Relaxed structures from a DFT study of these cases:
- an O vacancy near the interface of amorphous SiO2 on amorphous InGaZnO4 (model 2)
- an O vacancy with added 2 H near the interface of amorphous SiO2 on amorphous InGaZnO4 (model 2)

They can include metastable forms and reference structures, such as a clean host or a free molecule. Learned potentials proposed many of the starting structures, and made any amorphous part.

A periodic cell (Ga20H2In20O149Si35Zn20, charge +2), relaxed in r2SCAN:
246
Lattice="11 0 0 0 11 0 0 0 26.7144" pbc="T T T"
O 1.403 7.05 0.036
Zn 8.95 0.993 0.084
O 6.915 1.217 0.054
In 0.108 8.908 0.069
O 3.612 9.109 0.178
O 7.225 3.73 0.399
Zn 10.56 3.414 0.678
O 6.706 6.779 0.678
O 9.748 10.398 0.842
Zn 5.835 10.95 0.933
O 6.851 9.329 0.96
Ga 2.588 10.569 1.156
Zn 2.799 7.615 1.315
O 10.024 7.709 1.451
O 9.409 2.177 1.684
Zn 2.135 2.74 1.76
O 4.088 6.297 1.782
O 4.239 0.08 1.909
O 8.989 5.194 1.93
O 1.548 9.226 1.898
Zn 0.029 6.183 2.065
Zn 10.573 0.64 2.221
O 1.538 0.934 2.197
O 0.729 4.147 2.166
In 8.665 9.091 2.183
In 7.869 3.364 2.456
In 5.872 6.731 2.606
O 3.434 3.38 2.959
O 1.64 6.863 2.997
O 6.595 1.939 3.304
In 3.049 5.365 3.373
O 7.693 7.594 3.437
O 9.137 10.801 3.406
O 6.814 5.099 3.65
Ga 4.646 10.352 3.603
Ga 8.628 5.877 3.663
Ga 1.701 8.606 3.698
O 6.462 10.148 3.773
Zn 4.815 2.446 3.89
O 3.587 8.89 3.875
Ga 7.569 0.599 4.103
Zn 1.969 0.803 4.143
In 0.078 3.812 4.218
O 8.968 3.764 4.277
O 10.363 6.033 4.317
O 4.61 6.458 4.506
O 3.903 0.719 4.616
O 0.911 10.059 4.691
O 0.457 1.798 4.77
Zn 7.072 8.664 5.128
O 1.869 4.79 5.216
Zn 10.002 10.792 5.234
Ga 5.896 5.293 5.332
O 4.761 3.77 5.398
O 1.904 7.875 5.593
Ga 3.882 7.911 5.573
O 8.411 1.019 5.708
O 8.858 9.172 5.768
In 0.453 6.426 6.108
O 5.264 9.193 6.055
In 8.664 3.045 6.225
Ga 3.095 3.76 6.168
O 6.804 6.832 6.173
Ga 1.231 9.602 6.519
O 2.608 2.014 6.6
O 10.709 3.513 6.55
O 7.02 4.336 6.637
In 4.301 0.268 6.719
Ga 0.72 1.931 6.737
O 5.974 1.385 7.005
O 0.151 0.175 7.108
O 4.161 6.884 7.145
O 9.713 5.919 7.266
O 2.866 9.851 7.279
Ga 7.882 5.904 7.363
O 0.053 8.447 7.515
Ga 9.178 8.867 7.5
Zn 5.67 3.191 7.637
Zn 5.737 7.974 7.62
Zn 7.65 0.709 7.675
O 3.674 4.138 7.915
O 1.325 6.012 8.142
Zn 10.879 4.573 8.249
O 8.519 2.401 8.256
Ga 3.222 5.991 8.41
O 8.014 7.752 8.443
O 8.708 10.334 8.568
O 0.997 2.626 8.66
Zn 2.931 2.407 8.77
O 3.957 0.765 8.967
Zn 10.594 10.977 9.06
O 7.747 5.243 9.156
Ga 0.826 7.834 9.187
O 5.466 9.025 9.177
In 3.446 9.711 9.344
O 6.082 3.159 9.616
O 2.675 7.68 9.607
Ga 8.029 3.43 9.691
Ga 8.802 6.61 9.779
O 1.048 9.757 9.804
O 4.295 5.817 9.961
O 9.988 4.235 10.071
In 7.277 9.334 10.119
O 10.402 7.344 10.209
Ga 0.232 2.837 10.328
O 10.327 1.229 10.543
Ga 4.997 4.269 10.576
O 6.766 0.321 10.717
O 3.653 2.933 10.733
In 4.921 1.136 10.881
Ga 3.5 6.984 11.25
O 7.814 7.232 11.219
O 8.855 9.753 11.43
O 3.644 10.443 11.424
O 8.195 2.905 11.502
Ga 2.134 3.659 11.628
In 8.561 0.802 11.704
H 0.264 1.07 11.7
In 1.528 10.004 11.835
Zn 9.792 4.647 12.035
O 2.657 5.439 12.158
O 4.978 7.682 12.195
O 5.5 4.67 12.329
O 1.027 1.008 12.361
In 9.517 8.037 12.376
O 2.372 8.069 12.359
O 10.5 6.266 12.8
In 6.628 6.493 12.791
Zn 6.894 3.336 12.902
O 5.691 1.851 13.172
Zn 1.278 6.609 13.187
O 0.051 9.214 13.266
In 4.075 9.255 13.286
O 2.755 3.181 13.362
O 8.115 4.927 13.405
H 3.265 2.36 13.457
O 9.347 0.814 13.693
O 10.261 3.592 13.754
O 8.012 7.658 13.939
In 3.805 4.944 13.954
O 2.305 10.248 14.019
In 0.382 1.883 14.121
O 5.434 10.439 14.178
Si 5.403 0.985 14.55
Si 9.054 4.292 14.605
O 5.423 6.14 14.565
Si 0.932 9.642 14.572
O 2.266 6.154 14.931
Si 9.421 0.016 15.105
O 3.939 1.511 15.095
O 7.981 3.214 15.199
O 8.572 9.703 15.324
O 0.055 10.823 15.302
Si 7.96 8.224 15.448
O 3.863 8.097 15.463
O 1.479 2.524 15.639
O 1.144 8.413 15.581
O 6.452 1.292 15.771
O 9.636 5.139 15.841
Si 5.202 7.183 15.796
Si 2.389 7.443 15.921
O 6.418 8.194 15.963
Si 3.001 2.413 16.062
O 3.774 3.944 16.066
O 9.073 1.057 16.266
Si 7.787 2.025 16.3
O 8.789 7.433 16.577
O 4.883 6.214 17.035
Si 9.19 5.984 17.164
Si 4.474 4.686 17.389
O 2.434 7.327 17.514
O 3.023 1.906 17.575
O 7.887 2.569 17.805
O 5.767 3.853 17.776
O 7.952 5.244 17.896
O 10.367 6.152 18.238
O 0.67 0.724 18.417
Si 7.238 3.896 18.444
O 3.504 4.709 18.649
Si 1.96 1.696 18.773
Si 2.503 7.81 19.071
O 1.367 3.102 19.296
O 2.9 9.363 19.262
O 9.822 9.719 19.322
Si 10.826 10.988 19.608
O 1.083 7.448 19.718
Si 10.795 6.488 19.773
O 2.896 0.962 19.879
O 3.601 6.979 19.894
O 7.25 3.785 20.043
Si 3.742 5.396 20.117
O 9.925 1.084 20.418
Si 2.564 10.472 20.415
O 0.093 5.074 20.522
O 9.693 7.382 20.561
O 0.972 10.422 20.617
Si 1.24 3.929 20.682
O 5.222 5.233 20.676
Si 9.292 8.945 20.696
O 2.623 4.707 21.048
O 7.711 9.007 21.08
Si 6.441 4.403 21.312
O 1.005 2.805 21.82
O 3.275 10.244 21.82
Si 9.409 0.551 21.87
O 9.855 9.944 21.906
O 7.789 0.494 22.01
O 7.415 5.374 22.128
O 5.776 3.247 22.218
Si 7.285 9.962 22.35
O 5.707 9.792 22.478
O 10.058 1.486 23.011
Si 4.362 10.514 22.965
O 4.703 1.067 23.21
Si 0.491 2.221 23.223
O 9.673 4.958 23.419
Si 8.269 5.794 23.433
O 8.786 7.335 23.35
Si 5.202 2.554 23.538
O 7.94 9.685 23.825
O 1.406 1.163 24.07
O 3.884 3.29 24.195
O 0.527 3.446 24.266
O 3.822 9.871 24.346
O 0.983 5.971 24.404
Si 8.941 8.547 24.413
Si 10.813 4.852 24.535
O 6.379 2.624 24.666
O 7.466 5.506 24.778
O 3.262 7.314 24.921
O 10.413 8.959 24.851
O 5.635 8.367 25.447
Si 4.036 8.667 25.39
Si 2.126 6.308 25.496
Si 1.188 1.227 25.688
Si 3.449 3.434 25.741
O 8.236 8.029 25.83
O 2.83 4.902 26.008
O 10.216 4.836 26.07
O 10.742 1.754 26.188
O 2.306 2.355 26.324
Si 6.317 2.681 26.282
O 1.552 10.788 26.336
Si 6.785 8.154 26.533
In 8.276 5.561 26.646
O 4.742 2.993 26.653

A periodic cell (Ga20H2In20O149Si35Zn20, charge +2), relaxed in r2SCAN:
246
Lattice="11 0 0 0 11 0 0 0 26.7144" pbc="T T T"
O 6.986 1.401 0.118
In 8.422 5.772 0.068
O 3.556 9.031 0.128
Zn 9.015 1.058 0.18
O 7.247 3.921 0.526
Zn 10.679 3.438 0.639
O 6.722 6.889 0.72
Zn 5.875 0.118 0.912
O 6.819 9.45 0.899
O 9.779 10.439 0.908
Ga 2.567 10.476 1.078
Zn 2.743 7.531 1.241
O 9.816 7.663 1.219
Zn 2.289 2.555 1.676
O 4.022 6.203 1.715
O 4.239 0.017 1.807
O 9.507 2.282 1.769
O 1.489 9.131 1.816
O 1.612 0.814 2.125
O 0.93 4.052 2.082
O 9.067 5.265 2.079
In 8.578 9.097 2.145
Zn 10.826 6.371 2.241
Zn 10.585 0.658 2.378
In 7.925 3.421 2.533
In 5.795 6.611 2.592
O 3.492 3.264 2.93
O 1.56 6.776 2.961
In 2.929 5.21 3.226
O 6.633 1.973 3.318
O 7.537 7.606 3.431
O 9.028 10.72 3.421
Ga 4.582 10.265 3.486
Ga 1.665 8.531 3.619
O 6.815 5.038 3.715
O 3.563 8.758 3.75
Ga 8.558 5.948 3.81
O 6.379 10.174 3.792
Zn 4.838 2.376 3.939
In 0.136 3.506 3.931
Zn 1.924 0.702 4.13
Ga 7.516 0.592 4.154
O 0.191 1.517 4.334
O 10.177 6.614 4.349
O 9.16 3.963 4.386
O 4.524 6.273 4.44
O 3.851 0.624 4.517
O 0.921 9.927 4.627
O 1.667 4.595 5.109
Zn 6.927 8.649 5.074
Zn 10.039 10.875 5.156
Ga 5.788 5.135 5.385
O 4.616 3.648 5.464
Ga 3.805 7.73 5.456
O 8.508 1.152 5.628
O 1.868 7.753 5.582
O 8.55 9.34 5.89
In 0.372 6.271 6.017
O 5.107 9.03 5.991
Ga 2.906 3.579 6.145
O 6.75 6.668 6.219
In 8.932 3.114 6.306
O 2.504 1.777 6.495
Ga 1.132 9.411 6.464
In 4.226 0.165 6.583
O 6.986 4.161 6.623
O 6.063 1.011 6.712
O 10.944 3.046 6.941
O 9.644 5.337 7.048
O 4.084 6.697 7.048
O 10.987 10.877 6.96
Ga 0.81 1.473 7.249
O 2.707 9.87 7.314
Zn 7.81 0.371 7.356
Ga 7.841 5.682 7.401
Zn 5.641 7.802 7.508
O 10.915 8.228 7.492
Ga 9.061 8.691 7.462
Zn 6.231 2.653 7.67
O 3.179 4.054 7.915
O 1.251 5.989 8.108
O 8.243 2.248 8.17
Zn 10.955 4.443 8.323
Ga 3.149 5.886 8.354
O 8.13 7.364 8.418
O 8.383 9.993 8.636
O 4.176 0.763 8.811
Zn 3.033 2.368 8.859
O 1.243 1.659 9.072
O 5.42 8.847 9.072
Ga 0.801 7.674 9.153
In 3.506 9.73 9.231
O 7.851 4.901 9.266
O 2.682 7.701 9.597
O 6.117 2.893 9.695
Zn 10.027 10.275 9.664
Ga 8.272 3.09 9.825
O 4.357 5.821 9.837
Ga 8.777 6.35 9.853
O 0.714 9.45 10.004
O 10.235 3.748 10.062
O 10.543 6.698 10.136
O 9.593 1.022 10.274
In 7.059 8.988 10.296
Ga 0.064 2.084 10.39
Ga 5.177 4.312 10.438
In 5.02 1.278 10.738
O 3.69 3.107 10.687
Ga 3.745 7.155 11.143
O 3.556 10.716 11.196
Zn 0.169 5.163 11.331
O 7.949 7.074 11.299
O 8.904 9.536 11.323
O 6.385 10.793 11.304
Ga 2.337 4.13 11.54
O 8.132 2.657 11.668
O 5.389 7.907 11.82
In 1.541 10.287 11.775
In 8.301 0.537 11.881
O 0.822 1.373 11.923
O 5.723 4.744 12.133
O 2.983 5.843 12.282
O 2.775 8.481 12.35
In 9.602 7.972 12.498
In 4.581 9.622 12.737
O 10.874 6.389 12.798
H 9.637 3.117 12.865
Zn 6.826 3.324 12.926
In 6.708 6.395 12.875
O 5.379 2.006 13.076
H 3.751 2.871 13.107
Zn 1.515 7.239 13.22
O 2.939 3.416 13.265
O 0.231 9.218 13.285
O 10.204 3.369 13.634
O 8.46 0.292 13.874
In 1.05 1.985 13.869
O 7.896 4.643 13.933
O 1.988 10.987 13.863
O 8.13 7.487 13.979
In 3.573 5.275 14.224
O 5.279 10.634 14.289
Si 5.242 1.209 14.526
O 5.265 6.505 14.464
Si 0.851 10.061 14.558
Si 9.15 4.071 14.782
O 2.203 6.674 15.05
O 10.776 0.176 15.1
O 3.828 1.716 15.164
Si 9.159 10.791 15.202
O 1.534 3.015 15.51
Si 8.113 7.986 15.532
O 9.172 9.196 15.486
O 6.339 1.738 15.598
O 8.676 2.835 15.684
O 3.958 8.493 15.653
O 1.366 9.085 15.712
O 9.959 5.057 15.781
Si 5.231 7.503 15.78
O 6.569 8.374 15.864
Si 2.992 2.72 16.095
O 3.873 4.194 16.129
Si 2.464 7.949 16.053
O 8.473 0.403 16.513
Si 7.704 1.811 16.461
O 8.507 6.941 16.675
O 4.934 6.484 16.998
Si 9.446 5.728 17.192
Si 4.672 4.951 17.417
O 2.907 2.148 17.564
O 2.419 7.658 17.619
O 6.076 4.265 17.658
O 7.534 2.248 17.997
O 8.595 4.682 18.065
O 10.585 6.309 18.17
O 0.612 0.906 18.393
Si 7.357 3.763 18.523
O 3.731 4.817 18.691
Si 1.88 1.892 18.776
Si 2.537 8.004 19.204
O 1.288 3.297 19.286
O 9.832 9.848 19.256
O 2.963 9.535 19.462
Si 10.782 0.143 19.581
Si 10.839 6.637 19.758
O 2.851 1.175 19.853
O 3.648 7.094 19.92
O 1.123 7.606 19.851
O 7.167 3.803 20.105
Si 3.786 5.514 20.174
O 9.84 1.209 20.379
O 9.647 7.502 20.435
Si 2.536 10.721 20.491
O 0.061 5.236 20.552
Si 9.252 9.063 20.604
O 0.937 10.642 20.613
Si 1.196 4.082 20.702
O 5.206 5.332 20.858
O 2.599 4.836 21.019
O 7.664 9.12 20.959
Si 6.41 4.42 21.402
Si 9.349 0.644 21.832
O 0.967 2.934 21.819
O 9.804 10.039 21.833
O 3.199 10.648 21.931
O 7.731 0.581 21.967
O 5.764 3.208 22.245
Si 7.209 10.04 22.247
O 7.383 5.35 22.253
O 5.62 9.882 22.329
O 10.029 1.556 22.972
Si 4.369 10.617 23.023
Si 0.465 2.279 23.204
O 8.768 7.37 23.328
O 9.656 4.972 23.439
O 4.88 1.065 23.511
Si 8.271 5.829 23.515
Si 5.28 2.612 23.644
O 7.842 9.714 23.713
O 1.384 1.198 24.02
O 3.924 3.344 24.209
O 0.504 3.458 24.293
O 0.967 5.981 24.322
Si 8.869 8.624 24.349
O 3.798 9.832 24.305
Si 10.803 4.873 24.544
O 6.46 2.846 24.743
O 3.269 7.27 24.836
O 10.331 9.087 24.78
O 7.563 5.606 24.921
Si 4.008 8.626 25.343
Si 2.095 6.32 25.427
O 5.604 8.354 25.416
Si 1.206 1.222 25.646
Si 3.464 3.477 25.747
O 8.178 8.16 25.78
O 2.759 4.909 25.987
O 10.258 4.88 26.095
O 10.787 1.771 26.204
O 1.549 10.759 26.245
O 2.374 2.315 26.277
Si 6.377 2.877 26.363
Si 6.747 8.233 26.519
O 1.357 7.11 26.632
O 4.768 3.113 26.684
In 0.049 8.948 26.704

A periodic cell (Ga20H2In20O149Si35Zn20, charge +2), relaxed in r2SCAN:
246
Lattice="11 0 0 0 11 0 0 0 26.7144" pbc="T T T"
In 0.086 8.93 0.02
O 6.976 1.312 0.111
Zn 9.007 1.018 0.167
O 3.603 9.044 0.155
O 7.241 3.838 0.487
Zn 10.641 3.41 0.63
O 6.73 6.82 0.696
Zn 5.88 0.013 0.911
O 6.887 9.387 0.907
O 9.809 10.433 0.909
Ga 2.584 10.511 1.094
Zn 2.782 7.557 1.277
O 9.922 7.686 1.311
O 9.47 2.259 1.732
Zn 2.227 2.637 1.679
O 4.07 6.226 1.742
O 4.254 0.034 1.825
O 1.517 9.166 1.826
O 9.017 5.26 2.017
O 1.613 0.864 2.119
O 0.834 4.127 2.084
Zn 10.921 6.261 2.152
In 8.652 9.095 2.175
Zn 10.59 0.696 2.376
In 7.926 3.428 2.524
In 5.846 6.646 2.599
O 3.426 3.31 2.955
O 1.614 6.811 2.965
O 6.618 2.014 3.325
In 2.998 5.283 3.298
O 7.579 7.628 3.44
O 9.032 10.769 3.413
Ga 4.584 10.313 3.519
Ga 1.643 8.567 3.626
O 6.832 5.083 3.749
Ga 8.597 5.96 3.759
O 3.54 8.826 3.782
O 6.385 10.199 3.795
Zn 4.822 2.436 3.923
In 0.158 3.583 4.003
Ga 7.515 0.627 4.132
Zn 1.925 0.757 4.122
O 0.197 1.575 4.34
O 10.253 6.505 4.301
O 9.141 3.959 4.36
O 3.852 0.686 4.525
O 4.574 6.376 4.462
O 0.899 9.981 4.626
O 1.697 4.67 5.137
Zn 6.942 8.681 5.088
Zn 10.025 10.901 5.16
O 4.624 3.746 5.424
Ga 5.813 5.226 5.416
Ga 3.797 7.819 5.462
O 8.485 1.178 5.631
O 1.844 7.819 5.591
O 8.657 9.259 5.801
In 0.372 6.327 6.037
O 5.117 9.111 5.998
Ga 2.941 3.652 6.154
In 8.868 3.178 6.285
O 6.746 6.763 6.316
O 2.498 1.859 6.476
Ga 1.124 9.478 6.465
In 4.214 0.254 6.601
O 6.03 1.136 6.729
O 6.965 4.257 6.681
O 10.903 3.131 6.863
O 4.04 6.769 7.035
O 10.982 10.95 6.982
O 9.611 5.441 7.075
Ga 0.793 1.57 7.194
O 2.705 9.939 7.298
Zn 7.769 0.504 7.37
Ga 9.055 8.733 7.444
Ga 7.825 5.767 7.498
Zn 5.57 7.88 7.533
O 10.92 8.302 7.529
Zn 6.189 2.755 7.718
O 3.231 4.125 7.917
O 1.225 6.025 8.12
O 8.224 2.354 8.174
Zn 10.913 4.482 8.29
Ga 3.135 5.955 8.362
O 8.142 7.483 8.545
O 8.38 10.101 8.532
O 4.153 0.858 8.827
Zn 3.012 2.463 8.893
O 1.205 1.796 9.02
O 5.348 8.924 9.095
Ga 0.81 7.751 9.168
In 3.421 9.841 9.249
O 7.866 5.008 9.352
Zn 10.103 10.392 9.509
O 2.682 7.741 9.564
O 6.136 2.966 9.741
O 4.412 5.91 9.799
Ga 8.255 3.151 9.857
O 10.196 3.804 10.044
Ga 8.801 6.454 9.977
O 0.81 9.589 9.953
O 9.571 1.079 10.221
O 10.585 6.801 10.221
In 7.093 9.066 10.159
Ga 0.039 2.143 10.369
Ga 5.16 4.388 10.45
O 3.665 3.218 10.689
In 5.002 1.373 10.786
Ga 3.788 7.233 11.098
O 8.969 9.572 11.101
Zn 0.237 5.21 11.173
O 3.553 10.834 11.205
O 6.392 10.803 11.272
O 8.011 7.145 11.454
Ga 2.343 4.252 11.58
O 8.165 2.636 11.721
O 5.426 7.927 11.818
In 1.547 10.397 11.8
In 8.323 0.513 11.851
O 0.774 1.438 11.899
O 5.747 4.784 12.13
O 2.992 5.989 12.255
O 2.806 8.613 12.277
In 4.686 9.696 12.636
In 9.415 8.305 12.682
H 9.636 3.172 12.825
O 5.428 1.952 12.925
Zn 6.794 3.338 12.92
In 6.679 6.423 12.926
O 10.808 6.498 12.864
Zn 1.593 7.388 13.165
O 2.584 3.654 13.307
O 0.268 9.192 13.318
O 10.192 3.433 13.602
H 10.629 6.044 13.703
O 8.559 10.442 13.658
In 1.175 2.181 13.801
O 1.859 0.104 13.885
O 7.84 4.582 14.011
O 8.152 7.38 14.123
In 3.48 5.259 14.228
O 5.196 10.686 14.279
Si 5.149 1.278 14.399
O 5.205 6.472 14.493
Si 0.796 10.126 14.6
Si 9.111 3.978 14.794
O 3.75 1.804 15.031
O 2.12 6.743 14.997
O 10.6 0.061 15.176
Si 9.066 10.491 15.197
O 6.269 1.896 15.412
O 8.728 2.661 15.626
O 1.434 2.898 15.672
Si 8.062 7.817 15.698
O 3.935 8.479 15.699
O 1.387 9.172 15.737
O 9.927 4.986 15.779
Si 5.173 7.452 15.821
O 9.174 8.979 15.782
O 6.532 8.29 15.944
Si 2.421 7.975 16.045
Si 2.948 2.687 16.114
O 8.125 0.238 16.24
O 3.808 4.17 16.166
Si 7.592 1.743 16.324
O 8.343 6.696 16.8
O 4.856 6.44 17.036
Si 9.419 5.569 17.244
Si 4.694 4.882 17.407
O 6.158 4.266 17.511
O 3.001 2.024 17.557
O 2.332 7.597 17.59
O 7.428 2.115 17.88
O 8.684 4.421 18.091
O 10.546 6.224 18.183
O 0.663 0.833 18.407
Si 7.326 3.629 18.452
Si 1.953 1.804 18.766
O 3.88 4.657 18.755
Si 2.524 7.922 19.171
O 1.376 3.224 19.269
O 9.865 9.785 19.273
O 2.957 9.45 19.43
Si 10.823 0.08 19.594
Si 10.842 6.554 19.768
O 3.661 7.007 19.832
O 2.902 1.082 19.862
O 1.132 7.512 19.857
O 7.034 3.692 20.016
Si 3.835 5.452 20.185
O 9.873 1.145 20.384
O 0.082 5.139 20.533
O 9.668 7.435 20.455
Si 2.566 10.627 20.483
Si 9.286 9.002 20.625
O 0.968 10.573 20.631
Si 1.243 4.009 20.682
O 5.229 5.354 20.942
O 2.626 4.793 21.014
O 7.7 9.065 20.988
Si 6.425 4.367 21.367
Si 9.389 0.59 21.845
O 1.014 2.865 21.802
O 9.842 9.983 21.85
O 3.237 10.503 21.913
O 7.773 0.524 21.996
O 7.515 5.247 22.131
O 5.784 3.184 22.248
Si 7.256 9.983 22.283
O 5.669 9.823 22.378
O 10.066 1.519 22.972
Si 4.39 10.555 23.02
Si 0.505 2.242 23.199
O 8.79 7.315 23.301
O 4.846 1.036 23.444
O 9.732 4.948 23.404
Si 8.32 5.759 23.438
Si 5.274 2.568 23.628
O 7.896 9.655 23.747
O 1.412 1.162 24.026
O 3.93 3.31 24.212
O 0.558 3.436 24.276
O 3.824 9.811 24.328
O 1.019 5.96 24.356
Si 8.916 8.542 24.356
Si 10.852 4.849 24.534
O 6.453 2.748 24.734
O 7.555 5.501 24.809
O 10.375 8.995 24.8
O 3.311 7.253 24.888
O 5.648 8.354 25.431
Si 4.048 8.617 25.375
Si 2.139 6.296 25.47
Si 1.21 1.204 25.65
Si 3.476 3.439 25.752
O 8.224 8.035 25.778
O 2.806 4.883 26.016
O 10.258 4.851 26.068
O 10.781 1.75 26.183
O 2.358 2.311 26.287
O 1.567 10.748 26.256
Si 6.367 2.778 26.351
Si 6.796 8.179 26.522
O 4.768 3.037 26.685
In 8.36 5.652 26.694
O 1.397 7.073 26.682

A periodic cell (Ga20H2In20O149Si35Zn20, charge +4), relaxed in HSE06:
246
Lattice="11 0 0 0 11 0 0 0 26.7144" pbc="T T T"
O 6.981 1.273 0.043
In 10.983 9.01 0.013
In 8.293 5.598 0.064
O 1.339 6.914 0.103
O 3.577 9.12 0.098
Zn 10.684 3.382 0.637
O 7.294 3.747 0.566
O 6.694 6.791 0.747
O 9.617 10.484 0.822
Zn 5.808 0.012 0.857
O 6.733 9.346 0.902
Ga 2.524 10.531 1.073
Zn 2.835 7.673 1.185
O 9.896 7.819 1.337
Zn 2.359 2.591 1.725
Zn 0.036 6.279 1.687
O 4.175 0.073 1.796
O 3.922 6.287 1.797
O 1.522 9.121 1.791
O 1.003 4.168 2.008
O 1.473 0.878 2.11
O 9.758 2.476 2.137
O 9.122 5.332 2.109
Zn 10.413 0.62 2.219
In 8.504 9.147 2.16
In 5.756 6.613 2.616
In 7.941 3.429 2.653
O 3.456 3.355 3.049
In 2.779 5.301 3.248
O 1.174 6.741 3.257
O 6.587 2.05 3.372
O 7.575 7.633 3.397
O 8.97 10.773 3.428
Ga 4.54 10.269 3.464
Ga 1.602 8.527 3.614
In 0.031 3.457 3.717
O 6.823 5.078 3.663
O 3.517 8.752 3.708
O 6.346 10.202 3.743
Ga 8.583 6.002 3.806
Zn 1.873 0.625 4.027
Zn 4.783 2.418 4.036
Ga 7.343 0.684 4.36
O 4.477 6.267 4.431
O 3.773 0.615 4.484
O 9.223 4.078 4.463
O 0.826 9.938 4.567
O 0.533 1.789 4.752
Zn 6.92 8.709 5.046
O 1.68 4.693 5.148
Zn 9.939 10.825 5.163
Ga 5.83 5.231 5.356
O 9.514 6.532 5.407
Ga 3.795 7.744 5.468
O 8.639 1.306 5.555
O 1.877 7.865 5.604
O 4.73 3.704 5.705
In 0.532 6.33 6.014
O 6.716 6.843 5.97
O 5.048 9.063 5.98
O 8.373 9.588 6.071
O 6.121 1.001 6.182
Ga 2.929 3.785 6.23
In 8.96 3.178 6.44
In 4.278 0.081 6.492
O 7.2 4.421 6.51
Ga 1.088 9.514 6.479
O 2.667 1.962 6.616
Ga 0.818 1.682 6.654
Ga 8.241 6.051 6.792
O 0.044 0.041 6.857
O 4.087 6.673 7.036
Zn 7.756 0.329 7.224
Zn 6.073 2.773 7.196
O 10.897 3.16 7.165
O 2.666 9.928 7.319
Zn 5.722 7.737 7.464
O 10.841 8.411 7.494
Ga 9.017 8.839 7.607
O 7.897 2.163 8.044
O 2.774 4.215 8.031
O 9.453 5.221 7.987
O 1.174 6.239 8.055
O 8.02 7.348 8.222
Ga 3.101 6.047 8.43
Zn 0.296 4.515 8.528
O 4.365 0.598 8.58
Zn 3.242 2.364 8.63
O 8.29 10.075 8.779
H 1.296 0.562 8.974
O 5.335 3.056 9.032
O 5.437 8.722 9.033
O 1.378 1.522 9.054
Ga 0.643 7.825 9.195
In 3.585 9.613 9.155
Ga 8.766 6.119 9.559
O 2.601 7.672 9.61
Ga 8.189 2.613 9.775
O 4.446 5.81 9.818
O 7.716 4.483 9.93
Ga 5.828 4.561 9.963
O 0.458 9.634 10.025
Zn 9.675 10.554 10.068
O 9.631 1.53 10.236
O 10.287 7.049 10.179
In 5.241 1.188 10.353
O 0.283 3.965 10.427
In 6.938 8.816 10.402
Ga 0.309 2.151 10.467
O 3.506 2.498 10.871
O 3.452 10.628 10.978
O 7.086 1.981 11.131
O 7.822 6.943 11.052
Ga 3.748 7.085 11.188
H 2.824 1.945 11.312
O 5.982 10.495 11.363
O 8.621 9.643 11.539
In 1.544 10.204 11.701
O 1.088 1.355 11.923
Ga 3.719 4.03 11.925
O 5.572 4.469 11.869
O 5.363 7.824 11.9
Zn 10.892 4.79 12.074
O 3.019 5.711 12.236
In 9.603 7.894 12.173
O 2.779 8.355 12.283
In 7.426 0.251 12.591
Zn 6.948 3.276 12.753
In 6.702 6.34 12.796
In 4.386 9.67 12.767
O 10.862 6.442 12.861
Zn 1.477 7.29 13.281
O 0.364 9.15 13.262
O 2.913 3.431 13.445
O 8.101 4.67 13.434
O 6.055 1.83 13.534
O 10.453 3.528 13.598
O 8.946 0.726 13.75
O 2.403 10.701 13.692
In 1.097 2.149 13.829
O 8.183 7.513 13.78
O 5.63 10.488 14.187
O 5.268 6.206 14.401
Si 1.158 9.995 14.443
Si 9.211 4.088 14.543
In 3.357 5.168 14.456
Si 5.565 0.992 14.837
O 0.146 0.185 14.902
Si 9.504 0.012 15.062
O 2.124 6.655 15.114
O 8.999 9.494 15.172
O 4.108 1.47 15.335
O 8.337 2.983 15.333
Si 8.219 8.096 15.305
O 4.085 8.27 15.571
O 1.677 2.633 15.652
O 9.819 5.032 15.715
Si 5.335 7.239 15.697
O 6.656 8.123 15.744
O 1.555 9.104 15.711
O 6.591 1.188 16.072
Si 2.574 7.914 16.079
Si 3.158 2.452 16.181
O 3.897 4.004 16.201
O 9.155 0.755 16.434
Si 8.002 1.876 16.473
O 8.953 7.277 16.456
O 5.084 6.244 16.941
Si 9.414 5.861 17.068
Si 4.677 4.773 17.471
O 2.595 7.639 17.636
O 3.08 1.995 17.695
O 5.946 3.908 17.842
O 8.224 5.127 17.876
O 8.044 2.491 17.952
O 10.574 6.157 18.146
O 0.703 0.831 18.433
Si 7.427 3.872 18.502
O 3.659 4.86 18.684
Si 1.963 1.812 18.837
Si 2.593 7.962 19.23
O 1.356 3.224 19.312
O 9.849 9.809 19.252
O 2.998 9.492 19.502
Si 10.828 0.08 19.585
Si 10.859 6.566 19.703
O 1.137 7.542 19.748
O 2.858 1.124 19.993
O 3.655 7.065 20.029
O 7.36 3.875 20.105
Si 3.792 5.476 20.19
O 9.894 1.151 20.387
O 9.689 7.447 20.403
O 0.107 5.192 20.535
Si 2.538 10.645 20.544
Si 9.282 9.001 20.58
O 0.942 10.536 20.641
Si 1.234 4.039 20.701
O 5.242 5.231 20.781
O 7.694 9.037 20.947
O 2.636 4.774 21.06
Si 6.482 4.407 21.36
Si 9.366 0.579 21.811
O 9.799 9.972 21.837
O 7.749 0.513 21.943
O 0.947 2.937 21.856
O 3.18 10.541 21.993
O 5.871 3.186 22.23
Si 7.234 9.974 22.209
O 7.356 5.392 22.261
O 5.644 9.822 22.281
O 10.007 1.499 22.979
Si 4.418 10.569 22.988
Si 0.423 2.256 23.201
O 4.943 1.023 23.446
O 8.801 7.325 23.388
O 9.596 4.918 23.5
Si 8.233 5.81 23.53
Si 5.338 2.566 23.595
O 7.813 9.664 23.716
O 1.34 1.183 24.039
O 3.968 3.262 24.193
O 0.431 3.403 24.343
O 3.894 9.818 24.314
O 0.914 5.935 24.437
Si 8.84 8.596 24.372
Si 10.747 4.826 24.586
O 6.488 2.794 24.742
O 10.274 9.13 24.83
O 7.488 5.578 24.922
O 3.135 7.297 24.937
Si 4.002 8.608 25.335
O 5.556 8.181 25.443
Si 2.069 6.233 25.516
Si 1.157 1.227 25.645
Si 3.49 3.399 25.715
O 8.157 8.115 25.809
O 2.824 4.844 25.969
O 10.705 1.732 26.227
O 10.2 4.845 26.153
O 2.344 2.291 26.286
O 1.466 10.764 26.274
Si 6.38 2.77 26.351
Zn 8.915 0.877 26.467
Si 6.718 8.126 26.524
O 4.777 3.014 26.679
